Relaxed structures: Co(0001) on Y2O3(110) (bixbyite structure)

The metal film is strained to fit the substrate, and the learned potential PET-MAD placed it. DFT then relaxed the substrate's upper half and the film's two nearest planes, with the rest of the film rigid.

The strained film alone (56 Co atoms), relaxed in r2SCAN+rVV10:
56
Lattice="-3.0551 8.641 0 -9.1652 0 0 0 0 32.2847" pbc="T T F"
Co -1.149 0.214 21.258
Co -7.922 0.843 21.262
Co -5.51 1.443 21.258
Co -3.115 2.069 21.259
Co -9.871 2.676 21.258
Co -7.483 3.305 21.258
Co -5.076 3.916 21.26
Co -2.679 4.533 21.258
Co -9.438 5.145 21.26
Co -7.038 5.765 21.256
Co -4.64 6.389 21.261
Co -11.406 7 21.258
Co -9.001 7.618 21.259
Co -6.602 8.235 21.257
Co -6.563 0.293 23.131
Co -4.166 0.908 23.135
Co -1.765 1.527 23.134
Co -8.534 2.153 23.139
Co -6.131 2.758 23.133
Co -3.731 3.379 23.136
Co -10.498 3.997 23.137
Co -8.093 4.614 23.136
Co -5.697 5.236 23.138
Co -3.287 5.84 23.136
Co -10.059 6.475 23.133
Co -7.654 7.074 23.133
Co -5.259 7.709 23.136
Co -12.02 8.311 23.136
Co -0.856 0.525 25.1
Co -7.621 1.142 25.1
Co -5.221 1.76 25.1
Co -2.82 2.377 25.1
Co -9.585 2.994 25.1
Co -7.185 3.611 25.1
Co -4.784 4.229 25.1
Co -2.384 4.846 25.1
Co -9.149 5.463 25.1
Co -6.748 6.08 25.1
Co -4.348 6.697 25.1
Co -11.113 7.315 25.1
Co -8.712 7.932 25.1
Co -6.312 8.549 25.1
Co -4.711 0.32 27.104
Co -2.311 0.937 27.104
Co -9.076 1.554 27.104
Co -6.675 2.171 27.104
Co -4.275 2.788 27.104
Co -1.875 3.406 27.104
Co -8.639 4.023 27.104
Co -6.239 4.64 27.104
Co -3.838 5.257 27.104
Co -10.603 5.874 27.104
Co -8.203 6.492 27.104
Co -5.802 7.109 27.104
Co -3.402 7.726 27.104
Co -10.167 8.343 27.104

The substrate's slab alone (48 O and 32 Y atoms), relaxed in r2SCAN+rVV10:
80
Lattice="-3.0551 8.641 0 -9.1652 0 0 0 0 32.2847" pbc="T T F"
O -3.92 4.39 5.5
O -6.877 6.312 5.565
O -9.703 2.735 5.732
Y -7.374 8.434 5.7
O -5.504 1.663 5.784
Y -7.662 2.129 5.909
Y -4.6 6.423 5.876
Y -1.822 4.477 6.059
O -2.401 6.682 6.081
O -5.33 8.623 6.123
Y -4.784 3.307 7.224
O -8.303 0.817 7.447
Y -1.335 1.385 7.526
O -7.094 3.423 7.501
O -8.297 7.821 7.514
Y -7.466 5.655 7.609
O -2.595 3.245 7.749
O -9.658 5.267 7.75
O -5.146 5.54 7.792
Y -10.524 7.386 7.859
O -2.322 0.101 9.156
O -5.114 2.201 9.238
Y -7.428 2.013 9.287
O -2.597 6.333 9.424
Y -4.58 0.002 9.524
O -9.64 2.306 9.548
Y -1.542 4.313 9.504
O -7.107 6.431 9.734
Y -4.792 6.62 9.735
O -9.907 8.563 9.817
Y -1.72 1.218 11.097
O -7.105 3.055 11.22
O -9.642 5.394 11.198
O -2.582 3.374 11.289
Y -4.781 2.96 11.364
O -5.115 5.175 11.445
Y -10.891 7.281 11.364
O -3.914 0.801 11.519
O -3.914 7.835 11.528
Y -7.44 5.261 11.607
O -6.969 0.005 12.915
O -0.727 1.928 12.999
Y -10.495 4.181 12.992
Y -4.579 6.478 13.232
O -6.837 6.801 13.151
Y -7.639 2.16 13.259
O -2.325 6.163 13.315
Y -4.775 0.134 13.5
O -5.383 2.386 13.469
O -8.311 4.314 13.556
O -2.221 3.514 14.943
O -5.26 5.106 14.928
Y -10.882 7.713 14.859
O -4.059 7.788 15.019
Y -1.328 1.354 15.082
Y -7.455 5.687 15.098
O -3.526 0.939 15.195
O -8.153 1.282 15.294
Y -4.383 3.077 15.313
O -8.685 7.569 15.273
O -8.488 4.413 16.672
Y -4.425 6.326 16.72
O -11.26 6.484 16.679
O -5.619 2.007 16.926
Y -1.558 4.298 17.004
O -6.601 6.588 17.041
Y -7.604 8.6 17.081
O -1.011 2.081 17.196
Y -7.832 2.284 17.328
O -3.815 4.218 17.33
Y -7.971 5.505 18.52
O -4.061 7.398 18.615
O -8.79 7.585 18.555
O -3.488 1.202 18.741
Y -4.816 2.936 18.69
Y -10.899 7.243 18.701
O -8.295 0.809 18.864
Y -1.322 0.805 18.897
O -6.807 3.684 18.932
O -10.125 5.14 18.953

The strained film alone (56 Co atoms), relaxed in r2SCAN+rVV10:
56
Lattice="-3.0551 8.641 0 -9.1652 0 0 0 0 32.2847" pbc="T T F"
Co -3.251 0.32 21.336
Co -0.851 0.942 21.335
Co -7.621 1.566 21.337
Co -5.22 2.178 21.335
Co -2.811 2.79 21.336
Co -9.583 3.419 21.334
Co -7.18 4.025 21.334
Co -4.776 4.647 21.335
Co -2.387 5.27 21.334
Co -9.134 5.869 21.335
Co -6.738 6.496 21.334
Co -4.338 7.111 21.333
Co -11.1 7.723 21.335
Co -8.702 8.349 21.335
Co -6.969 0.274 23.212
Co -4.57 0.893 23.212
Co -2.169 1.507 23.213
Co -8.938 2.129 23.213
Co -6.533 2.742 23.214
Co -4.134 3.361 23.213
Co -1.734 3.978 23.213
Co -8.496 4.593 23.215
Co -6.097 5.211 23.214
Co -3.698 5.831 23.215
Co -10.458 6.444 23.213
Co -8.061 7.065 23.212
Co -5.658 7.679 23.213
Co -3.258 8.299 23.212
Co -3.394 0.171 25.18
Co -0.993 0.788 25.18
Co -7.758 1.406 25.18
Co -5.358 2.023 25.18
Co -2.957 2.64 25.18
Co -9.722 3.257 25.18
Co -7.321 3.875 25.18
Co -4.921 4.492 25.18
Co -2.521 5.109 25.18
Co -9.285 5.726 25.18
Co -6.885 6.343 25.18
Co -4.485 6.961 25.18
Co -11.249 7.578 25.18
Co -8.849 8.195 25.18
Co -4.848 0.583 27.184
Co -2.448 1.2 27.184
Co -9.213 1.817 27.184
Co -6.812 2.434 27.184
Co -4.412 3.052 27.184
Co -2.011 3.669 27.184
Co -8.776 4.286 27.184
Co -6.376 4.903 27.184
Co -3.975 5.521 27.184
Co -10.74 6.138 27.184
Co -8.34 6.755 27.184
Co -5.939 7.372 27.184
Co -3.539 7.989 27.184
Co -10.304 8.607 27.184
